Relaxed structures from a DFT study of these cases:
- an O vacancy near the interface of amorphous SiO2 on amorphous InGaZnO4
- an O vacancy with added 2 H near the interface of amorphous SiO2 on amorphous InGaZnO4

They can include metastable forms and reference structures, such as a clean host or a free molecule. Learned potentials proposed many of the starting structures, and made any amorphous part.

A periodic cell (Ga20H2In20O149Si35Zn20, charge +2), relaxed in r2SCAN:
246
Lattice="11 0 0 0 11 0 0 0 26.3236" pbc="T T T"
O 6.881 4.584 0.002
Si 9.326 10.139 0.105
O 7.631 10.014 0.188
O 4.713 10.319 0.162
O 6.717 1.94 0.418
O 9.766 0.602 0.49
Zn 0.472 5.824 0.543
O 1.567 7.51 0.529
Zn 8.838 2.201 0.608
O 4.642 3.806 0.59
Ga 6.283 0.202 0.722
O 2.159 2.544 0.739
O 2.049 10.443 0.835
In 5.422 5.846 0.926
O 9.573 6.063 1
O 6.664 7.517 1.169
O 10.023 9.089 1.168
In 8.664 7.618 1.897
Ga 0.927 8.808 1.86
Zn 3.035 3.921 1.955
In 1.9 1.058 2.198
O 9.091 3.288 2.186
O 1.103 4.796 2.185
O 6.074 10.868 2.502
Zn 4.62 9.463 2.617
O 4.331 5.477 2.699
O 2.725 8.527 2.818
Ga 10.729 3.682 2.857
O 10.979 7.577 3.105
O 6.03 2.929 3.185
O 0.734 10.307 3.19
O 3.518 0.002 3.342
O 0.524 2.112 3.384
O 3.196 2.611 3.46
Zn 7.889 2.577 3.469
Zn 3.695 7.073 3.708
O 8.185 8.597 3.68
Ga 5.583 4.593 3.797
Zn 0.844 6 3.819
Zn 7.459 10.361 3.809
O 7.043 5.708 3.945
In 5.062 1.28 3.997
Ga 2.278 9.876 4.139
O 8.585 0.909 4.213
O 5.143 8.325 4.227
O 10.401 4.633 4.49
In 10.665 0.663 4.64
Zn 6.858 7.495 4.821
In 9.988 8.26 4.812
O 2.426 6.237 4.933
Ga 2.564 2.249 5.156
O 6.244 10.982 5.274
O 1.754 0.615 5.448
In 8.438 5.008 5.394
O 4.81 4.675 5.489
O 7.348 3.219 5.573
O 2.608 9.083 5.73
O 10.269 9.988 5.835
O 4.266 1.953 5.942
O 8.638 7.013 5.902
Zn 5.092 9.439 5.894
Zn 10.909 3.743 6.247
Ga 3.147 5.028 6.197
O 0.224 7.132 6.175
In 7.966 1.255 6.312
O 10.172 1.948 6.268
O 1.917 3.61 6.298
Ga 1.949 7.574 6.529
Ga 5.693 3.54 6.723
O 6.213 8.023 6.876
O 9.528 4.829 7.333
In 2.037 10.566 7.282
O 3.097 6.394 7.447
Ga 9.975 6.723 7.503
O 4.265 10.222 7.508
O 6.212 1.886 7.571
Ga 4.572 1.046 7.672
O 6.63 4.937 7.671
Zn 9.922 9.98 7.748
O 7.953 10.661 7.799
Zn 5.379 6.535 7.911
O 4.119 3.957 8.001
Ga 7.464 8.833 7.965
O 1.676 8.675 8.244
Zn 10.503 1.765 8.254
O 9.191 8.217 8.315
O 2.821 1.331 8.356
O 8.618 2.233 8.378
O 0.349 0.046 8.473
Ga 2.504 3.136 8.493
Ga 8.01 4.007 8.594
O 0.673 3.319 8.793
O 0.322 6.287 8.87
Ga 7.08 1.289 9.257
O 4.389 7.607 9.326
In 2.243 7.023 9.447
O 5.149 0.707 9.619
Ga 10.767 4.713 9.603
In 4.776 9.642 9.597
O 6.776 8.883 9.698
O 6.811 3.13 9.915
Zn 5.085 3.96 9.903
O 8.944 4.908 9.944
Zn 0.956 9.671 9.972
O 3.258 3.185 10.359
O 6.108 5.712 10.572
O 2.916 10.101 10.671
O 7.735 0.55 10.83
O 10.26 10.162 10.788
In 3.233 1.156 10.862
O 3.259 5.934 11.012
Ga 4.86 6.925 11.005
In 8.293 9.498 10.987
O 0.5 4.942 11.318
Ga 7.826 5.624 11.284
O 1.391 8.048 11.254
O 9.7 2.433 11.373
Zn 2.315 4.291 11.581
Ga 10.479 0.789 11.665
O 8.789 7.167 11.695
O 1.249 1.361 11.818
In 7.646 2.461 11.863
O 4.824 8.472 12.023
In 10.902 6.901 12.141
O 5.577 2.33 12.254
H 2.803 6.531 12.374
Zn 10.44 3.765 12.537
O 7.558 4.453 12.665
In 2.789 9.095 12.684
O 3.567 0.838 12.983
O 7.635 9.36 12.983
O 9.948 10.985 13.338
O 2.727 6.78 13.354
Si 5.049 1.376 13.491
O 5.94 0.015 13.615
O 2.346 4.209 13.634
O 10.318 5.449 13.618
Zn 8.479 7.739 13.648
O 10.414 8.297 13.641
Ga 5.785 9.088 13.575
O 1.339 10.127 13.845
Zn 7.898 0.098 13.914
In 1.683 1.319 13.923
In 5.732 4.168 13.894
O 8.265 1.983 14.003
O 10.927 2.636 14.061
H 1.494 4.183 14.115
Si 3.445 5.456 14.129
Si 10.761 9.794 14.116
O 6.518 7.529 14.398
O 4.072 9.172 14.502
O 5.07 2.355 14.739
Si 9.53 2.473 14.921
Si 9.801 5.39 15.163
O 8.648 6.559 15.35
O 9.169 3.948 15.484
O 6.438 5.08 15.571
Si 6.979 6.549 15.64
O 3.318 5.755 15.694
O 10.249 9.911 15.659
O 2.118 1.836 15.803
O 9.833 1.463 16.141
O 0.065 5.641 16.124
Si 4.066 9.612 16.096
O 5.373 10.545 16.265
O 7.869 10.812 16.409
O 2.735 10.4 16.53
Si 9.487 10.963 16.635
Si 2.447 0.926 17.08
O 4.321 3.727 17.055
O 6.676 7.242 17.061
O 4.287 8.358 17.07
Si 6.481 0.189 17.233
Si 3.543 5.114 17.188
O 6.263 1.782 17.375
Si 0.524 5.502 17.67
O 2.039 4.926 17.761
O 3.742 1.387 17.948
Si 4.909 2.509 17.928
Si 5.308 7.432 17.92
O 1.213 0.923 18.116
O 4.46 6.07 18.116
O 9.898 10.73 18.162
O 0.49 7.001 18.279
O 10.507 4.54 18.48
O 6.474 10.532 18.709
Si 10.903 0.703 19.012
O 10.056 2.058 19.255
O 5.806 8.073 19.323
O 5.28 3.07 19.406
O 2.549 8.084 19.576
Si 1.088 7.391 19.722
Si 10.309 3.564 19.76
Si 5.864 9.608 19.892
O 4.313 9.931 20.25
O 0.308 0.048 20.417
O 3.112 4.095 20.444
O 0.117 8.428 20.487
O 1.252 6.043 20.587
O 0.646 3.516 20.658
Si 4.687 3.86 20.672
O 9.087 4.092 20.701
Si 3.306 8.805 20.824
O 5.322 5.343 20.876
Si 1.738 4.598 21.099
Si 0.599 9.745 21.314
O 6.677 9.806 21.263
O 4.049 7.643 21.692
O 2.169 9.565 21.688
O 4.925 3.008 22.025
Si 5.023 6.405 22.061
Si 8.802 3.976 22.289
O 6.468 6.991 22.451
O 7.507 3.062 22.559
O 1.889 4.724 22.7
O 10.809 9.875 22.696
Si 6.721 10.392 22.793
O 6.041 0.855 22.898
O 8.898 8.072 22.864
Si 6.074 2.453 23.009
O 10.143 3.428 23.009
O 8.541 5.432 23.023
O 8.304 10.632 23.098
Si 7.857 6.905 23.229
O 4.357 5.57 23.312
Si 9.426 9.52 23.405
Si 2.911 5.069 23.888
O 6.055 9.405 23.867
O 5.739 2.919 24.533
Si 10.563 3.451 24.576
O 2.37 6.355 24.739
O 0.728 2.362 24.837
O 2.964 3.71 24.793
O 7.591 6.947 24.845
O 9.706 9.498 24.992
O 2.833 9.108 25.096
O 2.981 0.935 25.168
O 10.905 4.945 25.167
O 9.127 3.197 25.334
Si 2.238 2.39 25.437
In 8.716 5.294 25.639
In 6.212 8.471 25.641
Si 2.764 7.589 25.712
Si 3.129 10.487 25.929
Si 5.938 3.254 26.097
O 4.321 7.312 26.194

A periodic cell (Ga20H2In20O149Si35Zn20, charge +3, net moment 1 μB), relaxed in r2SCAN:
246
Lattice="11 0 0 0 11 0 0 0 26.3236" pbc="T T T"
O 6.887 4.565 0.033
Si 9.364 10.129 0.084
O 7.664 10 0.153
O 4.708 10.296 0.211
O 6.73 1.918 0.431
O 9.796 0.582 0.516
O 1.585 7.479 0.542
Zn 8.852 2.173 0.617
O 4.642 3.784 0.607
Zn 0.487 5.801 0.565
Ga 6.308 0.173 0.721
O 2.128 2.519 0.744
O 2.036 10.412 0.833
In 5.44 5.834 0.952
O 9.593 6.025 1.05
O 10.049 9.053 1.127
O 6.702 7.496 1.181
Zn 3.039 3.907 1.943
In 8.703 7.61 1.922
Ga 0.942 8.799 1.856
In 1.875 1.034 2.198
O 9.128 3.232 2.211
O 1.115 4.775 2.207
O 6.094 10.854 2.502
Zn 4.606 9.461 2.584
O 4.342 5.469 2.705
O 2.713 8.514 2.825
Ga 10.747 3.664 2.894
O 10.977 7.564 3.108
O 6.069 2.924 3.196
O 0.734 10.317 3.178
O 3.511 10.99 3.321
O 3.232 2.606 3.432
O 0.58 2.126 3.48
Zn 7.913 2.527 3.484
Zn 3.699 7.065 3.713
O 8.211 8.596 3.708
Ga 5.592 4.583 3.8
Zn 0.854 5.989 3.832
Zn 7.434 10.341 3.842
O 7.059 5.698 3.949
In 5.053 1.278 3.957
Ga 2.271 9.87 4.142
O 5.155 8.322 4.192
O 8.602 0.862 4.253
O 10.399 4.614 4.522
In 10.675 0.646 4.688
Zn 6.851 7.484 4.812
In 10.004 8.232 4.834
O 2.439 6.223 4.939
Ga 2.545 2.273 5.105
O 6.197 10.992 5.279
O 1.794 0.62 5.437
In 8.44 5.011 5.397
O 4.818 4.686 5.483
O 7.343 3.205 5.614
O 2.665 9.057 5.721
O 10.611 9.892 5.845
O 4.277 1.998 5.906
O 8.63 7.024 5.944
Zn 5.045 9.411 5.867
Ga 3.167 5.022 6.233
O 0.216 7.064 6.185
In 7.917 1.252 6.34
O 10.117 1.919 6.333
O 1.907 3.593 6.299
Zn 10.895 3.707 6.286
Ga 1.937 7.555 6.498
Ga 5.686 3.537 6.702
O 6.211 8.014 6.858
In 1.997 10.541 7.242
O 9.481 4.805 7.343
O 3 6.37 7.466
Ga 9.995 6.686 7.544
O 4.269 10.259 7.486
O 8.163 10.552 7.529
Ga 4.534 1.08 7.575
O 6.178 1.887 7.652
O 6.637 4.908 7.674
Zn 10.034 9.894 7.701
Ga 7.52 8.854 7.832
O 4.06 3.934 7.944
Zn 5.686 6.597 8.131
O 1.656 8.666 8.231
O 2.814 1.303 8.332
Zn 10.406 1.709 8.306
Ga 2.433 3.104 8.433
O 9.194 8.175 8.383
O 0.364 0.048 8.502
O 8.525 2.208 8.541
Ga 8.029 4.025 8.579
O 0.609 3.279 8.758
O 0.328 6.241 8.899
O 4.369 7.702 9.313
In 2.293 6.964 9.398
Ga 6.897 1.465 9.472
O 6.779 9.098 9.548
In 4.739 9.716 9.521
O 5.113 0.759 9.739
Ga 10.828 4.67 9.676
Zn 4.893 4.096 9.792
Zn 0.976 9.618 9.938
O 6.674 3.311 10.001
O 8.994 4.83 9.984
O 6.391 6.192 10.235
O 3.141 3.142 10.313
O 3.638 5.678 10.737
O 2.915 10.078 10.716
In 3.106 1.137 10.78
In 8.356 9.451 10.804
O 10.28 10.169 10.759
O 7.766 0.687 11.01
Ga 4.93 6.989 10.95
Ga 7.948 5.861 11.122
O 1.46 7.974 11.169
O 0.637 4.955 11.343
O 9.843 2.533 11.398
Ga 10.46 0.801 11.612
Zn 2.507 4.389 11.636
O 8.977 7.298 11.616
O 1.218 1.337 11.837
In 7.831 2.796 11.818
In 0.067 6.876 12.247
O 4.734 8.342 12.168
O 5.777 2.505 12.451
Zn 10.824 3.7 12.623
O 7.496 4.786 12.561
In 2.708 8.944 12.69
O 7.488 9.339 12.761
O 3.594 1.043 12.912
Zn 7.87 0.235 13.245
O 9.902 10.979 13.279
In 5.594 4.412 13.442
Si 5.061 1.444 13.461
Zn 8.474 7.836 13.527
O 2.408 4.265 13.589
O 10.301 5.405 13.613
O 2.038 6.963 13.639
Ga 5.751 9.141 13.563
O 5.927 0.099 13.659
O 10.369 8.312 13.656
O 1.309 10.138 13.84
In 1.69 1.314 13.901
O 8.258 2.058 13.886
Si 10.718 9.82 14.103
O 10.94 2.529 14.162
Si 2.501 5.644 14.352
O 6.631 7.614 14.472
O 4.068 9.24 14.524
O 4.896 2.488 14.739
Si 9.478 2.425 14.904
Si 9.829 5.322 15.154
H 4.052 2.392 15.254
O 6.37 5.109 15.376
O 8.68 6.477 15.435
O 9.145 3.91 15.487
O 10.213 9.931 15.639
O 2.506 1.811 15.709
O 3.324 5.701 15.706
Si 7.061 6.605 15.661
H 6.028 4.573 16.118
O 0.16 5.528 16.076
Si 4.077 9.643 16.121
O 9.648 1.435 16.154
O 5.329 10.639 16.319
O 7.835 10.667 16.628
O 2.745 10.386 16.653
Si 9.433 10.918 16.66
O 4.369 8.344 17.017
Si 2.523 0.955 17.086
O 4.514 3.791 17.075
O 6.646 7.021 17.14
Si 3.534 5.078 17.232
Si 6.466 0.182 17.324
O 6.294 1.803 17.409
O 2.047 4.754 17.742
Si 0.544 5.399 17.665
O 1.18 1.116 17.942
O 3.752 1.475 18.02
Si 4.975 2.525 18.029
Si 5.284 7.418 17.964
O 10.003 10.696 18.14
O 4.369 6.094 18.155
O 0.574 6.91 18.228
O 10.502 4.475 18.466
O 6.331 10.604 18.819
Si 10.978 0.713 18.949
O 10.07 2.006 19.291
O 5.795 8.093 19.329
O 5.332 3.109 19.477
O 2.558 8.023 19.604
Si 1.083 7.352 19.701
Si 10.318 3.518 19.781
Si 5.797 9.61 19.973
O 0.55 0.018 20.273
O 4.245 9.888 20.338
O 3.132 4.139 20.436
O 0.089 8.422 20.387
O 0.675 3.487 20.65
O 1.196 6.014 20.589
Si 4.693 3.885 20.742
O 9.093 4.054 20.7
O 5.36 5.349 20.932
Si 3.266 8.732 20.895
Si 1.74 4.591 21.113
Si 0.585 9.727 21.24
O 6.632 9.775 21.326
O 4.037 7.589 21.746
O 2.097 9.432 21.756
O 4.887 3.009 22.074
Si 5.044 6.389 22.138
Si 8.792 3.96 22.293
O 6.471 7.01 22.521
O 10.687 9.976 22.53
O 7.483 3.059 22.552
O 1.914 4.716 22.704
O 5.993 0.852 22.908
O 8.905 8.083 22.87
Si 6.662 10.383 22.852
Si 6.059 2.447 23.039
O 10.131 3.409 23.013
O 8.549 5.432 22.981
Si 7.889 6.898 23.25
O 8.234 10.629 23.168
O 4.382 5.528 23.366
Si 9.407 9.552 23.384
Si 2.921 5.038 23.919
O 5.976 9.409 23.922
O 5.748 2.912 24.56
Si 10.556 3.428 24.583
O 0.72 2.333 24.826
O 2.957 3.673 24.805
O 2.38 6.329 24.753
O 7.65 6.931 24.868
O 9.789 9.552 24.95
O 2.85 9.079 25.107
O 2.982 0.905 25.181
O 10.905 4.918 25.181
O 9.12 3.174 25.339
Si 2.224 2.353 25.445
In 8.73 5.268 25.694
Si 2.781 7.563 25.727
In 6.236 8.438 25.664
Si 3.134 10.458 25.944
Si 5.945 3.234 26.128
O 4.34 7.285 26.206

A periodic cell (Ga20H2In20O149Si35Zn20, charge +4), relaxed in r2SCAN:
246
Lattice="11 0 0 0 11 0 0 0 26.3236" pbc="T T T"
O 6.888 4.544 0.048
Si 9.362 10.136 0.046
O 7.663 9.981 0.152
O 4.687 10.291 0.241
O 6.712 1.898 0.416
O 9.784 0.589 0.485
Zn 0.489 5.801 0.503
O 1.585 7.477 0.54
Zn 8.837 2.175 0.567
O 4.63 3.772 0.579
Ga 6.301 0.153 0.731
O 2.122 2.522 0.731
In 5.422 5.813 0.931
O 2.02 10.411 0.855
O 9.602 6.035 1.017
O 10.061 9.066 1.092
O 6.673 7.485 1.161
In 8.688 7.627 1.841
Ga 0.932 8.816 1.827
Zn 3.027 3.888 1.939
In 1.882 1.05 2.209
O 9.09 3.27 2.15
O 1.105 4.777 2.166
O 6.087 10.833 2.522
Zn 4.606 9.46 2.587
O 4.319 5.447 2.699
Ga 10.719 3.674 2.833
O 2.742 8.515 2.812
O 10.98 7.608 3.107
O 6.015 2.875 3.204
O 0.726 10.301 3.217
O 0.508 2.11 3.392
Zn 7.882 2.55 3.416
O 3.51 10.995 3.36
O 3.194 2.607 3.481
O 8.173 8.58 3.628
Zn 0.838 6.006 3.743
Zn 3.703 7.052 3.685
Ga 5.556 4.542 3.793
Zn 7.46 10.342 3.839
O 7.022 5.654 3.915
In 5.072 1.227 4.036
Ga 2.28 9.845 4.126
O 8.558 0.912 4.224
O 5.138 8.301 4.261
O 10.398 4.646 4.468
In 10.646 0.669 4.649
Zn 6.844 7.457 4.722
In 9.937 8.274 4.796
O 2.397 6.257 4.924
Ga 2.581 2.244 5.173
O 6.25 10.919 5.346
In 8.426 5.003 5.361
O 1.72 0.639 5.486
O 4.789 4.641 5.49
O 7.336 3.206 5.588
O 2.614 9.09 5.74
O 10.107 10.019 5.84
O 8.548 7.029 5.894
O 4.264 1.893 5.987
Zn 5.059 9.361 5.953
Zn 10.918 3.767 6.208
Ga 3.154 5.067 6.2
O 0.133 7.192 6.194
In 7.956 1.25 6.325
O 10.137 1.985 6.266
O 1.944 3.606 6.343
Ga 1.885 7.562 6.436
Ga 5.718 3.541 6.716
O 6.124 8.011 7.076
O 9.505 4.841 7.296
In 2.058 10.598 7.284
O 2.858 6.36 7.473
Ga 9.891 6.742 7.512
O 6.23 1.916 7.634
O 4.242 10.2 7.597
Ga 4.625 1.02 7.725
O 6.702 4.881 7.687
Zn 9.965 9.971 7.766
O 7.943 10.746 7.943
O 4.146 3.962 8.01
Ga 7.4 8.945 7.981
Zn 10.528 1.801 8.219
O 1.596 8.75 8.23
Zn 5.791 6.522 8.317
Ga 2.49 3.195 8.425
O 9.108 8.26 8.356
O 0.365 0.1 8.46
O 2.869 1.376 8.453
O 8.657 2.221 8.475
Ga 8.108 3.998 8.551
O 0.685 3.345 8.793
O 0.192 6.326 8.92
Ga 7.139 1.251 9.34
In 2.102 7.074 9.339
O 4.163 7.409 9.646
O 5.223 0.692 9.692
Ga 10.87 4.707 9.713
O 6.693 8.979 9.727
In 4.672 9.583 9.681
Zn 5.066 3.675 9.771
O 6.85 3.175 9.958
O 9.031 4.836 9.978
Zn 1.02 9.725 9.973
O 6.377 6.16 10.265
O 3.243 3.317 10.417
In 3.089 1.205 10.748
O 2.886 10.128 10.713
O 10.312 10.171 10.749
In 8.377 9.447 10.846
O 7.922 0.66 11.017
Ga 7.978 5.864 11.099
Ga 4.983 6.868 11.225
O 1.51 7.962 11.225
O 0.796 5.036 11.311
O 9.924 2.6 11.415
Ga 10.444 0.828 11.587
O 8.972 7.324 11.599
O 1.223 1.357 11.815
In 7.904 2.804 11.785
Zn 2.653 4.488 11.868
O 4.757 8.464 12.154
O 4.318 5.485 12.261
In 0.071 6.892 12.266
O 5.812 2.534 12.38
O 7.519 4.803 12.543
Zn 0.03 3.688 12.64
In 2.698 8.825 12.818
O 7.48 9.4 12.798
O 3.604 1.107 12.858
Zn 7.881 0.279 13.27
O 9.904 10.996 13.262
Si 5.067 1.506 13.399
In 5.668 4.403 13.409
O 10.236 5.384 13.546
Zn 8.454 7.874 13.506
O 10.323 8.334 13.642
Ga 5.755 9.216 13.58
O 5.92 0.173 13.685
O 1.978 4.273 13.728
O 1.787 6.944 13.802
O 1.305 10.126 13.831
In 1.705 1.296 13.887
O 8.248 2.109 13.89
Si 10.708 9.832 14.091
O 10.938 2.451 14.163
O 6.711 7.607 14.471
O 4.08 9.232 14.544
O 4.859 2.642 14.613
Si 1.953 5.593 14.65
Si 9.492 2.402 14.906
Si 9.857 5.297 15.095
H 4.053 2.52 15.187
O 6.346 5.137 15.311
O 9.25 3.896 15.537
O 8.751 6.424 15.533
O 10.222 9.933 15.629
O 2.573 1.786 15.673
O 3.195 5.635 15.695
Si 7.115 6.596 15.668
O 0.423 5.463 15.859
H 6.006 4.577 16.044
Si 4.085 9.63 16.148
O 9.597 1.418 16.161
O 5.336 10.627 16.319
O 7.836 10.611 16.63
O 2.755 10.374 16.672
Si 9.427 10.895 16.661
O 4.572 3.779 17.015
O 4.39 8.32 17.014
Si 2.55 0.957 17.07
O 6.663 6.983 17.139
Si 3.559 5.043 17.186
Si 6.478 0.159 17.326
O 6.318 1.783 17.388
Si 0.648 5.344 17.61
O 2.098 4.645 17.762
O 1.188 1.134 17.895
O 3.77 1.488 18.006
Si 5.006 2.524 18.005
Si 5.297 7.388 17.961
O 4.378 6.062 18.119
O 0.655 6.88 18.084
O 10.02 10.687 18.131
O 10.512 4.478 18.33
O 6.34 10.591 18.821
Si 10.992 0.728 18.911
O 10.075 2.026 19.217
O 5.805 8.073 19.321
O 5.346 3.129 19.444
O 2.584 8.019 19.521
Si 1.105 7.36 19.588
Si 10.322 3.539 19.695
Si 5.798 9.592 19.968
O 0.558 0.044 20.242
O 0.095 8.44 20.234
O 4.243 9.877 20.308
O 3.147 4.162 20.424
O 1.191 6.026 20.484
O 0.684 3.521 20.55
O 9.11 4.08 20.627
Si 4.707 3.893 20.72
Si 3.259 8.715 20.841
O 5.384 5.351 20.916
Si 1.74 4.617 21.059
Si 0.569 9.713 21.159
O 6.619 9.755 21.326
O 4.016 7.57 21.697
O 2.069 9.393 21.688
O 4.896 3.008 22.045
Si 5.029 6.385 22.117
Si 8.796 3.965 22.225
O 10.661 9.928 22.448
O 7.494 3.05 22.479
O 6.437 7.022 22.537
O 1.873 4.757 22.655
Si 6.656 10.386 22.844
O 5.995 0.857 22.887
O 8.529 5.429 22.916
O 8.882 8.074 22.852
Si 6.076 2.452 23.004
O 10.134 3.417 22.954
O 8.231 10.627 23.146
Si 7.873 6.884 23.227
O 4.347 5.523 23.331
Si 9.398 9.541 23.345
Si 2.884 5.042 23.882
O 5.963 9.433 23.929
O 5.78 2.93 24.527
Si 10.54 3.42 24.532
O 2.354 6.327 24.739
O 0.7 2.325 24.807
O 2.923 3.67 24.762
O 7.647 6.905 24.85
O 9.792 9.56 24.912
O 10.886 4.907 25.144
O 2.836 9.082 25.115
O 2.962 0.899 25.188
O 9.097 3.164 25.278
Si 2.204 2.352 25.428
In 6.226 8.418 25.637
In 8.72 5.247 25.68
Si 2.772 7.557 25.713
Si 3.12 10.457 25.957
Si 5.941 3.221 26.106
O 4.331 7.267 26.179

A periodic cell (Ga20H2In20O149Si35Zn20, charge +2), relaxed in r2SCAN:
246
Lattice="11 0 0 0 11 0 0 0 26.3236" pbc="T T T"
Si 9.359 10.11 0.092
O 7.66 9.983 0.16
O 4.738 10.286 0.159
O 6.741 1.904 0.446
O 9.793 0.567 0.506
O 1.583 7.471 0.539
Zn 8.857 2.16 0.641
O 4.652 3.759 0.616
Zn 0.479 5.792 0.583
Ga 6.312 0.16 0.732
O 2.147 2.504 0.756
O 2.07 10.406 0.837
In 5.435 5.815 0.939
O 9.579 6.021 1.035
O 10.046 9.04 1.137
O 6.683 7.485 1.175
In 8.684 7.598 1.912
Ga 0.951 8.773 1.874
Zn 3.036 3.895 1.964
In 1.891 1.015 2.212
O 9.11 3.238 2.22
O 1.109 4.758 2.212
O 6.091 10.823 2.506
Zn 4.627 9.427 2.642
O 4.342 5.451 2.696
O 2.732 8.493 2.836
Ga 10.742 3.644 2.898
O 10.989 7.533 3.099
O 6.06 2.899 3.188
O 0.75 10.29 3.173
O 3.524 10.97 3.334
O 0.548 2.086 3.444
O 3.217 2.585 3.448
Zn 7.908 2.515 3.501
Zn 3.708 7.039 3.733
O 8.211 8.586 3.693
Ga 5.597 4.565 3.79
O 7.063 5.679 3.933
Zn 0.851 5.962 3.864
Zn 7.44 10.329 3.859
In 5.059 1.257 3.977
O 5.169 8.287 4.229
Ga 2.277 9.856 4.156
O 8.604 0.849 4.255
O 10.407 4.585 4.527
In 10.677 0.635 4.698
Zn 6.87 7.464 4.835
In 10.005 8.217 4.814
O 2.449 6.197 4.943
Ga 2.573 2.257 5.141
O 6.2 10.969 5.286
O 1.8 0.609 5.436
In 8.443 4.989 5.388
O 4.82 4.663 5.466
O 7.342 3.186 5.593
O 2.699 9.045 5.726
O 10.648 9.864 5.816
O 4.297 1.973 5.923
O 8.632 7.005 5.908
Zn 5.056 9.392 5.911
O 0.22 7.04 6.152
O 10.11 1.906 6.339
O 1.908 3.584 6.308
Zn 10.893 3.694 6.32
Ga 3.187 5.017 6.257
In 7.921 1.25 6.356
Ga 1.931 7.553 6.505
Ga 5.689 3.529 6.699
O 6.245 8.023 6.889
O 9.47 4.795 7.324
In 2.039 10.533 7.253
O 3.014 6.384 7.464
Ga 10.007 6.664 7.529
O 4.292 10.256 7.529
O 8.23 10.536 7.475
Ga 4.56 1.078 7.631
O 6.2 1.899 7.667
O 6.638 4.905 7.66
Zn 10.086 9.852 7.681
O 4.051 3.931 7.907
Ga 7.544 8.881 7.865
Zn 5.727 6.617 8.167
O 1.619 8.66 8.205
O 2.814 1.306 8.31
Zn 10.393 1.685 8.32
Ga 2.409 3.099 8.404
O 9.213 8.154 8.359
O 0.384 0.044 8.473
O 8.527 2.219 8.575
Ga 8.017 4.038 8.601
O 0.581 3.274 8.746
O 0.357 6.202 8.839
O 4.357 7.745 9.31
In 2.285 6.984 9.392
Ga 6.906 1.51 9.54
O 6.823 9.198 9.569
In 4.759 9.741 9.602
O 5.112 0.801 9.745
Ga 10.817 4.676 9.684
Zn 4.87 4.098 9.764
O 6.661 3.359 10.015
O 8.986 4.901 9.956
Zn 0.96 9.661 9.959
O 6.431 6.312 10.184
O 3.121 3.145 10.252
O 3.671 5.66 10.664
O 2.893 10.115 10.714
O 10.26 10.286 10.72
In 3.07 1.166 10.8
Ga 4.925 7.005 10.936
In 8.382 9.478 10.876
O 7.762 0.759 11.079
Ga 7.97 5.95 11.106
O 1.433 8.014 11.136
O 0.634 4.993 11.321
O 9.805 2.642 11.468
Ga 10.415 0.897 11.63
Zn 2.498 4.381 11.577
O 9.023 7.359 11.63
O 1.182 1.429 11.831
In 7.789 2.903 11.919
O 4.774 8.443 12.076
In 0.165 6.87 12.33
O 5.742 2.659 12.522
O 7.402 4.919 12.529
Zn 10.911 3.748 12.691
In 2.719 8.918 12.697
O 7.528 9.358 12.832
O 3.585 1.145 12.893
O 9.895 0.004 13.262
Zn 7.855 0.28 13.26
In 5.436 4.679 13.338
O 2.289 6.843 13.433
Si 5.05 1.533 13.481
O 2.264 4.158 13.49
Ga 5.752 9.186 13.542
O 5.899 0.152 13.571
O 10.268 5.439 13.62
Zn 8.517 7.834 13.565
O 10.434 8.349 13.677
O 1.335 10.204 13.801
In 1.705 1.428 13.894
O 8.229 2.078 13.932
Si 2.985 5.509 14.042
Si 10.754 9.877 14.089
O 10.901 2.537 14.207
O 6.525 7.622 14.445
O 4.059 9.269 14.488
O 4.873 2.428 14.833
Si 9.443 2.465 14.944
Si 9.78 5.371 15.157
H 4.021 2.309 15.317
O 6.379 5.1 15.322
O 8.617 6.547 15.345
O 9.093 3.959 15.489
O 3.311 5.606 15.623
Si 6.99 6.614 15.613
O 10.257 10.015 15.63
O 2.451 1.825 15.75
H 6.057 4.527 16.04
Si 4.064 9.648 16.091
O 9.598 1.494 16.215
O 0.015 5.615 16.15
O 5.333 10.625 16.284
O 2.737 10.386 16.638
O 7.837 10.659 16.603
Si 9.43 10.951 16.659
O 4.341 8.348 16.988
Si 2.504 0.944 17.1
O 4.481 3.763 17.099
Si 3.491 5.052 17.148
O 6.607 7.011 17.109
Si 6.462 0.165 17.298
O 6.287 1.779 17.423
O 2.005 4.754 17.7
Si 0.51 5.413 17.673
Si 5.235 7.393 17.924
O 1.175 1.085 17.985
O 3.748 1.437 18.032
Si 4.959 2.504 18.028
O 4.305 6.083 18.093
O 9.976 10.7 18.148
O 0.568 6.909 18.283
O 10.494 4.478 18.509
O 6.332 10.554 18.785
Si 10.956 0.699 18.97
O 10.058 1.997 19.322
O 5.745 8.055 19.305
O 5.331 3.07 19.486
O 2.565 8.02 19.634
Si 1.097 7.334 19.74
Si 10.308 3.511 19.803
Si 5.796 9.572 19.943
O 0.515 10.998 20.299
O 3.116 4.077 20.44
O 0.104 8.395 20.446
O 4.261 9.884 20.352
O 1.229 6.001 20.632
O 0.655 3.473 20.686
Si 4.681 3.853 20.736
O 9.082 4.043 20.731
O 5.319 5.333 20.921
Si 3.278 8.735 20.914
Si 1.743 4.559 21.128
Si 0.594 9.714 21.271
O 6.652 9.732 21.29
O 4.046 7.592 21.773
O 2.116 9.45 21.774
O 4.892 2.998 22.082
Si 5.04 6.371 22.134
Si 8.793 3.937 22.322
O 6.486 6.965 22.493
O 7.485 3.036 22.585
O 10.709 9.953 22.572
O 1.928 4.675 22.72
Si 6.671 10.348 22.814
O 5.999 0.818 22.867
O 8.912 8.055 22.871
Si 6.056 2.412 23.039
O 10.134 3.385 23.035
O 8.553 5.404 23.033
O 8.241 10.602 23.143
Si 7.886 6.88 23.257
O 4.391 5.518 23.375
Si 9.408 9.525 23.39
Si 2.928 5.029 23.927
O 5.992 9.369 23.884
O 5.734 2.841 24.569
Si 10.567 3.414 24.603
O 2.376 6.328 24.741
O 0.736 2.325 24.842
O 2.969 3.675 24.83
O 7.632 6.932 24.87
O 9.769 9.521 24.959
O 2.85 9.072 25.102
O 2.993 0.902 25.177
O 10.914 4.908 25.19
O 9.134 3.159 25.363
Si 2.24 2.348 25.459
In 8.727 5.258 25.677
Si 2.776 7.557 25.722
In 6.215 8.442 25.66
Si 3.15 10.452 25.937
Si 5.946 3.207 26.127
O 4.334 7.271 26.196
O 6.877 4.552 26.316
